Relaxed surfaces of CoB (Pnma)

Miller indices refer to the conventional cell with roughly a = 5.2 Å, b = 3.0 Å, c = 3.9 Å. A slab's termination, or an adsorbate's site, needn't be the most stable one. Unless it was free, the lattice is the bulk crystal's, which may come from another functional.

A (001) slab (12 B and 12 Co atoms), relaxed in r2SCAN:
24
Lattice="3.0445 0 0 0 5.1137 0 0 0 24.6935" pbc="T T F"
Co 2.283 3.586 7.137
B 0.761 4.979 7.201
Co 2.283 0.863 7.941
B 0.761 2.336 7.902
B 2.283 2.684 8.915
Co 0.761 4.17 9.015
B 2.283 0.168 9.924
Co 0.761 1.652 9.892
Co 2.283 3.457 10.911
B 0.761 4.947 10.897
Co 2.283 0.908 11.848
B 0.761 2.39 11.857
B 2.283 2.723 12.837
Co 0.761 4.205 12.846
B 2.283 0.167 13.796
Co 0.761 1.657 13.783
Co 2.283 3.462 14.801
B 0.761 4.946 14.769
Co 2.283 0.944 15.678
B 0.761 2.43 15.778
B 2.283 2.778 16.791
Co 0.761 4.251 16.752
B 2.283 0.135 17.492
Co 0.761 1.528 17.557

A (001) slab with H2O added as an adsorbate (48 B, 48 Co, 2 H and 1 O atoms), relaxed in r2SCAN with the first 48 atoms held:
99
Lattice="6.0889 5.1137 0 -6.0889 5.1137 0 0 0 24.6935" pbc="T T F"
Co -3.806 3.586 5.887
Co -0.761 3.586 5.887
Co 2.283 3.586 5.887
Co -0.761 8.7 5.887
B -5.328 4.979 5.951
B -2.283 4.979 5.951
B 0.761 4.979 5.951
B 3.806 4.979 5.951
Co -0.761 0.863 6.691
B -2.283 2.336 6.652
B 0.761 2.336 6.652
Co -3.806 5.976 6.691
Co -0.761 5.976 6.691
Co 2.283 5.976 6.691
B -2.283 7.449 6.652
B 0.761 7.449 6.652
B -0.761 2.684 7.665
B 2.283 2.684 7.665
B -0.761 7.798 7.665
B 2.283 7.798 7.665
Co -2.283 4.17 7.765
Co 0.761 4.17 7.765
Co 3.806 4.17 7.765
Co 0.761 9.284 7.765
Co 0.761 1.652 8.642
Co -2.283 6.766 8.642
Co 0.761 6.766 8.642
Co 3.806 6.766 8.642
B -3.806 5.281 8.674
B -0.761 5.281 8.674
B 2.283 5.281 8.674
B 5.328 5.281 8.674
B -5.328 4.947 9.647
B -2.283 4.947 9.647
B 0.761 4.947 9.647
B 3.806 4.947 9.647
Co -3.806 3.457 9.661
Co -0.761 3.457 9.661
Co 2.283 3.457 9.661
Co -0.761 8.571 9.661
Co -0.761 0.908 10.598
B -2.283 2.39 10.607
B 0.761 2.39 10.607
Co -3.806 6.022 10.598
Co -0.761 6.022 10.598
Co 2.283 6.022 10.598
B -2.283 7.504 10.607
B 0.761 7.504 10.607
B -0.761 2.724 11.585
B 2.283 2.725 11.588
Co -2.292 4.205 11.598
Co 0.767 4.204 11.593
Co 3.8 4.205 11.594
B -0.763 7.834 11.585
B 2.285 7.838 11.593
Co 0.768 9.317 11.595
Co 0.765 1.659 12.531
B -0.763 5.278 12.531
B 2.286 5.281 12.535
B 5.33 5.277 12.533
Co -2.296 6.77 12.54
Co 0.764 6.774 12.529
Co 3.812 6.774 12.537
B -3.807 5.28 12.551
Co -0.759 3.46 13.541
B -5.348 4.935 13.51
B -2.271 4.949 13.521
B 0.746 4.948 13.51
B 3.828 4.951 13.517
Co -0.767 8.565 13.535
Co -3.802 3.48 13.598
Co 2.285 3.485 13.582
Co -0.729 0.968 14.44
Co -3.84 6.04 14.428
Co 2.281 6.029 14.387
Co -0.757 6.071 14.419
B -2.309 2.419 14.518
B -2.309 7.534 14.53
B 0.79 7.532 14.525
B 0.793 2.422 14.554
B -0.765 2.663 15.54
Co -2.113 4.231 15.543
Co 0.62 4.243 15.519
Co 3.958 4.25 15.527
B -0.763 7.764 15.543
Co 0.589 9.339 15.519
B 2.294 2.958 15.613
B 2.278 8.182 15.751
B -3.811 5.022 16.158
B 2.288 5.095 16.164
B -0.743 5.503 16.309
B 5.321 5.511 16.317
Co -2.39 6.628 16.276
Co 0.905 6.652 16.284
Co 3.656 6.662 16.263
Co 0.899 1.517 16.385
H 1.209 3.015 18.3
O 0.868 2.112 18.364
H -0.066 2.211 18.584

A (001) slab with NH3 added as an adsorbate (48 B, 48 Co, 3 H and 1 N atoms), relaxed in r2SCAN with the first 48 atoms held:
100
Lattice="6.0889 5.1137 0 -6.0889 5.1137 0 0 0 24.6935" pbc="T T F"
Co -3.806 3.586 5.887
Co -0.761 3.586 5.887
Co 2.283 3.586 5.887
Co -0.761 8.7 5.887
B -5.328 4.979 5.951
B -2.283 4.979 5.951
B 0.761 4.979 5.951
B 3.806 4.979 5.951
Co -0.761 0.863 6.691
B -2.283 2.336 6.652
B 0.761 2.336 6.652
Co -3.806 5.976 6.691
Co -0.761 5.976 6.691
Co 2.283 5.976 6.691
B -2.283 7.449 6.652
B 0.761 7.449 6.652
B -0.761 2.684 7.665
B 2.283 2.684 7.665
B -0.761 7.798 7.665
B 2.283 7.798 7.665
Co -2.283 4.17 7.765
Co 0.761 4.17 7.765
Co 3.806 4.17 7.765
Co 0.761 9.284 7.765
Co 0.761 1.652 8.642
Co -2.283 6.766 8.642
Co 0.761 6.766 8.642
Co 3.806 6.766 8.642
B -3.806 5.281 8.674
B -0.761 5.281 8.674
B 2.283 5.281 8.674
B 5.328 5.281 8.674
B -5.328 4.947 9.647
B -2.283 4.947 9.647
B 0.761 4.947 9.647
B 3.806 4.947 9.647
Co -3.806 3.457 9.661
Co -0.761 3.457 9.661
Co 2.283 3.457 9.661
Co -0.761 8.571 9.661
Co -0.761 0.908 10.598
B -2.283 2.39 10.607
B 0.761 2.39 10.607
Co -3.806 6.022 10.598
Co -0.761 6.022 10.598
Co 2.283 6.022 10.598
B -2.283 7.504 10.607
B 0.761 7.504 10.607
B -0.761 2.725 11.584
B 2.283 2.726 11.588
Co -2.293 4.205 11.598
Co 0.767 4.205 11.593
Co 3.801 4.205 11.594
B -0.763 7.834 11.585
B 2.285 7.838 11.593
Co 0.768 9.316 11.595
Co 0.764 1.659 12.529
B -0.764 5.279 12.532
B 2.287 5.282 12.537
B 5.33 5.278 12.537
Co -2.298 6.769 12.54
Co 0.764 6.774 12.529
Co 3.815 6.774 12.538
B -3.808 5.28 12.551
Co -0.758 3.463 13.54
B -5.348 4.933 13.509
B 0.747 4.948 13.51
B -2.272 4.951 13.522
B 3.829 4.952 13.519
Co -0.77 8.563 13.533
Co -3.801 3.48 13.597
Co 2.285 3.485 13.579
Co -0.721 0.972 14.447
Co -3.849 6.044 14.429
Co 2.283 6.034 14.389
Co -0.756 6.071 14.419
B -2.307 2.42 14.517
B -2.309 7.535 14.528
B 0.788 7.53 14.524
B 0.792 2.426 14.558
B -0.764 2.676 15.535
Co -2.118 4.233 15.542
Co 0.626 4.245 15.517
Co 3.954 4.251 15.528
B -0.766 7.763 15.544
Co 0.592 9.333 15.511
B 2.291 2.941 15.603
B 2.278 8.174 15.742
B -3.815 5.031 16.162
B 2.289 5.105 16.169
B -0.742 5.5 16.311
B 5.325 5.498 16.318
Co -2.387 6.624 16.27
Co 0.904 6.649 16.286
Co 3.665 6.665 16.263
Co 0.892 1.504 16.411
N 0.885 2.003 18.352
H 0.064 2.566 18.539
H 1.702 2.562 18.569
H 0.87 1.196 18.964

A (001) slab (48 B and 48 Co atoms), relaxed in r2SCAN with the first 48 atoms held:
96
Lattice="6.0889 5.1137 0 -6.0889 5.1137 0 0 0 24.6935" pbc="T T F"
Co -3.806 3.586 5.887
Co -0.761 3.586 5.887
Co 2.283 3.586 5.887
Co -0.761 8.7 5.887
B -5.328 4.979 5.951
B -2.283 4.979 5.951
B 0.761 4.979 5.951
B 3.806 4.979 5.951
Co -0.761 0.863 6.691
B -2.283 2.336 6.652
B 0.761 2.336 6.652
Co -3.806 5.976 6.691
Co -0.761 5.976 6.691
Co 2.283 5.976 6.691
B -2.283 7.449 6.652
B 0.761 7.449 6.652
B -0.761 2.684 7.665
B 2.283 2.684 7.665
B -0.761 7.798 7.665
B 2.283 7.798 7.665
Co -2.283 4.17 7.765
Co 0.761 4.17 7.765
Co 3.806 4.17 7.765
Co 0.761 9.284 7.765
Co 0.761 1.652 8.642
Co -2.283 6.766 8.642
Co 0.761 6.766 8.642
Co 3.806 6.766 8.642
B -3.806 5.281 8.674
B -0.761 5.281 8.674
B 2.283 5.281 8.674
B 5.328 5.281 8.674
B -5.328 4.947 9.647
B -2.283 4.947 9.647
B 0.761 4.947 9.647
B 3.806 4.947 9.647
Co -3.806 3.457 9.661
Co -0.761 3.457 9.661
Co 2.283 3.457 9.661
Co -0.761 8.571 9.661
Co -0.761 0.908 10.598
B -2.283 2.39 10.607
B 0.761 2.39 10.607
Co -3.806 6.022 10.598
Co -0.761 6.022 10.598
Co 2.283 6.022 10.598
B -2.283 7.504 10.607
B 0.761 7.504 10.607
B -0.761 2.722 11.586
B 2.283 2.725 11.592
Co -2.29 4.204 11.595
Co 0.768 4.204 11.595
Co 3.799 4.204 11.595
B -0.761 7.836 11.586
B 2.283 7.839 11.592
Co 0.768 9.318 11.595
Co 0.764 1.658 12.533
B -3.806 5.277 12.54
B -0.761 5.275 12.527
B 2.283 5.276 12.54
B 5.328 5.275 12.528
Co -2.286 6.772 12.533
Co 0.764 6.772 12.533
Co 3.803 6.772 12.533
Co -0.761 3.455 13.543
B -5.346 4.944 13.513
B -2.265 4.944 13.513
B 0.743 4.944 13.514
B 3.824 4.943 13.514
Co -0.761 8.569 13.543
Co -3.805 3.481 13.6
Co 2.283 3.481 13.6
Co -0.761 0.961 14.421
Co -3.805 6.027 14.396
Co 2.284 6.027 14.396
Co -0.761 6.075 14.42
B -2.315 2.421 14.532
B 0.793 2.421 14.531
B -2.315 7.535 14.531
B 0.793 7.535 14.532
Co -2.11 4.239 15.538
Co 0.587 4.237 15.54
Co 3.979 4.237 15.54
Co 0.589 9.353 15.538
B -0.762 2.64 15.556
B -0.76 7.753 15.557
B 2.283 3.064 15.737
B 2.283 8.177 15.736
B -3.805 5.042 16.155
B 2.283 5.04 16.154
Co 0.913 1.536 16.28
B -0.762 5.545 16.309
B 5.329 5.544 16.309
Co -2.436 6.649 16.28
Co 0.914 6.646 16.28
Co 3.654 6.646 16.28
